Relaxed structures: R-3m RbNdO2(10-14) on Fd-3m Ge(111)

2 cells of RbNdO2(10-14) on 4 of Ge(111), with [1-210] along [1-21]; the film is strained by +3.2% and −4.7% in the plane and +0.4% along its normal. The learned potential PET-MAD placed the film on the substrate, for up to three pairs of terminations. DFT then relaxed up to 6 Å on each side of the interface, with the rest of the substrate held and the rest of the film rigid, and the same atoms of each slab alone.

The interface (56 Ge, 4 H, 14 Nd, 28 O and 14 Rb atoms), relaxed in r2SCAN+rVV10:
116
Lattice="0 6.9296 0 -8.0016 0 0 0 0 56" pbc="T T F"
H -5.991 1.156 7.278
H -1.99 1.156 7.278
H -7.991 4.621 7.278
H -3.99 4.621 7.278
Ge -5.992 1.157 8.82
Ge -1.992 1.157 8.82
Ge -7.993 4.622 8.82
Ge -3.992 4.622 8.82
Ge -7.994 2.312 9.599
Ge -3.993 2.312 9.599
Ge -5.993 5.776 9.599
Ge -1.992 5.776 9.599
Ge -7.994 2.311 12.044
Ge -3.993 2.311 12.044
Ge -5.994 5.775 12.044
Ge -1.993 5.775 12.044
Ge -7.995 0.001 12.866
Ge -3.994 0.001 12.866
Ge -5.994 3.465 12.866
Ge -1.994 3.465 12.866
Ge -4.001 0 15.315
Ge 0 0 15.315
Ge -6.001 3.465 15.315
Ge -2 3.465 15.315
Ge -6.001 1.155 16.132
Ge -2 1.155 16.132
Ge -4.001 4.62 16.132
Ge 0 4.62 16.132
Ge -6.001 1.155 18.582
Ge -2 1.155 18.582
Ge -4.001 4.62 18.582
Ge 0 4.62 18.582
Ge -4.001 2.31 19.399
Ge 0 2.31 19.399
Ge -6.001 5.775 19.399
Ge -2 5.775 19.399
Ge -4.001 2.31 21.849
Ge 0 2.31 21.849
Ge -6.001 5.775 21.849
Ge -2 5.775 21.849
Ge -4.001 0 22.665
Ge 0 0 22.665
Ge -6.001 3.465 22.665
Ge -2 3.465 22.665
Ge -2.016 3.438 25.122
Ge -6.011 3.472 25.126
Ge -4.021 6.91 25.122
Ge -0.026 6.909 25.114
Ge -2.013 1.124 25.95
Ge -6.041 1.15 25.898
Ge -4 4.603 25.947
Ge -0.028 4.598 25.94
Ge -5.902 1.049 28.368
Ge -2.099 1.117 28.445
Ge -4.075 4.538 28.388
Ge -7.949 4.662 28.43
Ge -7.982 2.247 28.746
Ge -2.073 5.682 29.298
Ge -4.037 2.282 29.364
Ge -5.952 5.742 29.396
O -2.218 5.707 31.127
Rb -7.563 0.54 31.932
Rb -7.522 3.953 31.992
Nd -3.68 0.575 32.194
Nd -3.658 3.908 32.212
O -2.064 2.23 32.347
O -5.258 2.248 32.532
O -5.162 5.695 32.586
O -3.721 0.503 34.562
O -3.713 3.977 34.575
Nd -5.38 2.239 34.894
Rb -1.387 2.237 34.92
Nd -5.359 5.705 34.871
Rb -1.308 5.712 34.895
O -6.998 0.503 35.139
O -6.999 3.974 35.136
O -5.456 2.198 37.297
O -5.456 5.663 37.297
Nd -7.127 0.528 37.548
Nd -7.127 3.993 37.548
Rb -3.13 0.533 37.551
Rb -3.13 3.998 37.551
O -0.802 2.326 37.801
O -0.802 5.791 37.801
O -7.214 0.465 39.955
O -7.214 3.93 39.955
Rb -4.887 2.265 40.209
Nd -0.883 2.26 40.206
Rb -4.887 5.73 40.209
Nd -0.883 5.725 40.206
O -2.56 0.593 40.459
O -2.56 4.058 40.459
O -0.971 2.198 42.613
O -0.971 5.663 42.613
Rb -6.645 0.533 42.867
Nd -2.641 0.528 42.864
Rb -6.645 3.998 42.867
Nd -2.641 3.993 42.864
O -4.318 2.326 43.117
O -4.318 5.791 43.117
O -2.804 0.551 45.337
O -2.804 4.016 45.337
Nd -4.441 2.285 45.623
Rb -0.497 2.287 45.564
Nd -4.441 5.75 45.623
Rb -0.497 5.752 45.564
O -6.133 0.558 45.844
O -6.133 4.022 45.844
O -4.679 2.286 48.017
O -4.679 5.75 48.017
Nd -6.399 0.556 48.211
Nd -6.399 4.021 48.211
O -7.944 2.287 48.316
O -7.944 5.752 48.316
Rb -2.306 0.556 48.527
Rb -2.306 4.021 48.527

The strained slab of R-3m RbNdO2(10-14) alone (14 Nd, 28 O and 14 Rb atoms), relaxed in r2SCAN+rVV10:
56
Lattice="0 6.9296 0 -8.0016 0 0 0 0 30.24" pbc="T T F"
Rb -7.685 0.476 6.932
Rb -7.685 3.941 6.932
O -2.098 2.208 7.119
O -2.098 5.673 7.119
Nd -3.624 0.475 7.296
Nd -3.624 3.94 7.296
O -5.308 2.207 7.406
O -5.308 5.672 7.406
O -3.863 0.475 9.57
O -3.863 3.94 9.57
Nd -5.537 2.208 9.779
Rb -1.462 2.21 9.832
Nd -5.537 5.673 9.779
Rb -1.462 5.675 9.832
O -7.14 0.475 10.036
O -7.14 3.94 10.036
O -5.614 2.17 12.209
O -5.614 5.635 12.209
Nd -7.285 0.5 12.46
Rb -3.287 0.505 12.463
Nd -7.285 3.965 12.46
Rb -3.287 3.97 12.463
O -0.96 2.298 12.713
O -0.96 5.763 12.713
O -7.372 0.438 14.867
O -7.372 3.902 14.867
Rb -5.045 2.237 15.121
Nd -1.041 2.232 15.118
Rb -5.045 5.702 15.121
Nd -1.041 5.697 15.118
O -2.718 0.565 15.371
O -2.718 4.03 15.371
O -1.128 2.17 17.525
O -1.128 5.635 17.525
Rb -6.803 0.505 17.779
Nd -2.799 0.5 17.776
Rb -6.803 3.97 17.779
Nd -2.799 3.965 17.776
O -4.476 2.298 18.029
O -4.476 5.763 18.029
O -2.962 0.523 20.249
O -2.962 3.988 20.249
Nd -4.599 2.257 20.536
Rb -0.655 2.259 20.476
Nd -4.599 5.721 20.536
Rb -0.655 5.724 20.476
O -6.291 0.53 20.756
O -6.291 3.994 20.756
O -4.837 2.258 22.93
O -4.837 5.723 22.93
Nd -6.556 0.528 23.123
Nd -6.556 3.993 23.123
O -0.1 2.259 23.228
O -0.1 5.724 23.228
Rb -2.464 0.528 23.439
Rb -2.464 3.993 23.439
